Relaxed structures: Fm-3m PbSe(110) on Ama2 Sr2GeSe4(010)

3 cells of PbSe(110) on 1 of Sr2GeSe4(010), with [1-1-2] along [001]; the film is strained by −1.2% and −3.3% in the plane and +2.3% along its normal. The learned potential PET-MAD placed the film on the substrate, for up to three pairs of terminations. DFT then relaxed up to 6 Å on each side of the interface, with the rest of the substrate held and the rest of the film rigid, and the same atoms of each slab alone.

The interface (8 Ge, 33 Pb, 65 Se and 16 Sr atoms), relaxed in r2SCAN+rVV10:
122
Lattice="7.4389 0 0 0 10.2944 0 0 0 57.6" pbc="T T F"
Sr 0.286 0.104 6.7
Se 5.981 2.559 6.817
Se 1.189 7.544 6.775
Sr 3.903 7.481 8.216
Se 2.924 4.494 8.315
Se 2.708 0.74 8.362
Ge 4.27 2.562 8.411
Ge 0.185 7.567 8.933
Se 6.202 9.454 9.034
Se 6.27 5.707 9.184
Sr 0.462 3.074 9.348
Se 5.234 2.413 10.58
Se 1.916 7.646 10.581
Sr 3.647 10.262 11.348
Sr 3.89 5.057 11.389
Se 1.979 2.574 12.084
Se 5.119 7.721 12.146
Sr 0.406 7.721 13.363
Se 6.375 0.625 13.648
Se 6.375 4.522 13.648
Ge 0.275 2.574 13.731
Ge 3.994 7.721 14.243
Se 2.655 5.773 14.327
Se 2.655 9.669 14.327
Sr 4.126 2.574 14.611
Se 1.399 2.574 15.828
Se 5.699 7.721 15.891
Sr 0.002 0 16.627
Sr 0.002 5.147 16.627
Se 5.699 2.574 17.364
Se 1.399 7.721 17.426
Sr 4.126 7.721 18.643
Se 2.655 0.625 18.927
Se 2.655 4.522 18.927
Ge 3.994 2.574 19.011
Ge 0.275 7.721 19.523
Se 6.375 5.773 19.607
Se 6.375 9.669 19.607
Sr 0.406 2.574 19.891
Se 5.119 2.574 21.108
Se 1.979 7.721 21.17
Sr 3.823 10.29 21.938
Sr 3.602 5.021 21.986
Se 1.831 2.486 22.583
Se 5.132 7.567 22.721
Sr 0.434 8.044 23.875
Ge 0.188 2.392 24.236
Se 6.425 0.395 24.285
Se 5.994 4.073 24.399
Ge 3.948 7.716 24.753
Se 2.486 5.876 24.86
Se 2.776 9.72 24.922
Sr 4.515 1.79 26.161
Se 1.625 2.636 26.216
Se 5.57 7.405 26.467
Sr 0.113 5.157 26.733
Pb 3.663 5.514 28.538
Se 5.893 3.497 28.672
Se 3.567 0.216 28.812
Pb 1.014 1.7 28.884
Se 1.044 7.076 28.9
Pb 6.054 8.883 28.925
Se 2.29 3.638 30.657
Se 4.758 7.031 30.738
Pb 4.723 1.891 30.901
Pb 7.278 5.312 30.894
Pb 2.294 8.781 30.952
Se 7.221 0.165 31.236
Pb 1.047 1.923 33.206
Se 1.051 6.993 33.185
Se 3.521 0.173 33.255
Se 6 3.618 33.284
Pb 3.529 5.291 33.265
Pb 6.013 8.759 33.266
Se 7.242 0.166 35.408
Pb 4.762 1.882 35.408
Se 2.283 3.597 35.408
Pb 7.242 5.313 35.408
Se 4.762 7.029 35.408
Pb 2.283 8.745 35.408
Se 3.522 0.166 37.631
Pb 1.043 1.882 37.631
Se 6.002 3.597 37.631
Pb 3.522 5.313 37.631
Se 1.043 7.029 37.631
Pb 6.002 8.745 37.631
Se 7.242 0.166 39.854
Pb 4.762 1.882 39.854
Se 2.283 3.597 39.854
Pb 7.242 5.313 39.854
Se 4.762 7.029 39.854
Pb 2.283 8.745 39.854
Se 3.522 0.166 42.077
Pb 1.043 1.882 42.077
Se 6.002 3.597 42.077
Pb 3.522 5.313 42.077
Se 1.043 7.029 42.077
Pb 6.002 8.745 42.077
Se 7.242 0.166 44.3
Pb 4.762 1.882 44.3
Se 2.283 3.597 44.3
Pb 7.242 5.313 44.3
Se 4.762 7.029 44.3
Pb 2.283 8.745 44.3
Se 3.531 0.16 46.417
Pb 1.045 1.883 46.412
Se 6.01 3.591 46.417
Pb 3.524 5.314 46.412
Se 1.051 7.023 46.417
Pb 6.004 8.745 46.412
Se 7.247 0.162 48.87
Pb 4.766 1.881 48.896
Se 2.287 3.593 48.87
Pb 7.246 5.313 48.896
Se 4.767 7.025 48.87
Pb 2.287 8.744 48.896
Pb 1.024 1.897 50.833
Pb 3.503 5.329 50.833
Pb 5.983 8.76 50.833
Se 3.537 0.159 50.872
Se 6.017 3.59 50.872
Se 1.058 7.022 50.872

The strained slab of Fm-3m PbSe(110) alone (33 Pb and 33 Se atoms), relaxed in r2SCAN+rVV10:
66
Lattice="7.4389 0 0 0 10.2944 0 0 0 35.84" pbc="T T F"
Se 3.551 0.151 6.914
Se 6.031 3.583 6.915
Se 1.071 7.014 6.914
Pb 0.942 1.933 6.98
Pb 3.422 5.365 6.98
Pb 5.901 8.796 6.979
Se 7.239 0.149 8.931
Pb 4.751 1.891 8.894
Se 2.28 3.581 8.931
Pb 7.231 5.322 8.895
Se 4.76 7.013 8.931
Pb 2.272 8.753 8.894
Se 3.546 0.149 11.345
Se 6.025 3.58 11.346
Se 1.066 7.012 11.346
Pb 1.018 1.887 11.362
Pb 3.498 5.319 11.362
Pb 5.977 8.75 11.362
Se 7.242 0.159 13.469
Pb 4.763 1.874 13.469
Se 2.283 3.59 13.469
Pb 7.242 5.306 13.469
Se 4.763 7.021 13.469
Pb 2.283 8.737 13.469
Se 3.523 0.159 15.692
Pb 1.043 1.874 15.692
Se 6.003 3.59 15.692
Pb 3.523 5.306 15.692
Se 1.043 7.021 15.692
Pb 6.003 8.737 15.692
Se 7.242 0.159 17.915
Pb 4.763 1.874 17.915
Se 2.283 3.59 17.915
Pb 7.242 5.306 17.915
Se 4.763 7.021 17.915
Pb 2.283 8.737 17.915
Se 3.523 0.159 20.138
Pb 1.043 1.874 20.138
Se 6.003 3.59 20.138
Pb 3.523 5.306 20.138
Se 1.043 7.021 20.138
Pb 6.003 8.737 20.138
Se 7.242 0.159 22.36
Pb 4.763 1.874 22.36
Se 2.283 3.59 22.36
Pb 7.242 5.306 22.36
Se 4.763 7.021 22.36
Pb 2.283 8.737 22.36
Se 3.531 0.153 24.478
Pb 1.045 1.875 24.473
Se 6.011 3.584 24.478
Pb 3.525 5.307 24.473
Se 1.052 7.016 24.478
Pb 6.004 8.738 24.473
Se 7.247 0.155 26.931
Se 2.288 3.586 26.931
Se 4.767 7.018 26.931
Pb 4.767 1.874 26.957
Pb 7.246 5.306 26.957
Pb 2.287 8.737 26.957
Se 3.538 0.152 28.933
Pb 1.024 1.89 28.894
Se 6.018 3.583 28.933
Pb 3.504 5.321 28.894
Se 1.058 7.014 28.933
Pb 5.983 8.753 28.894
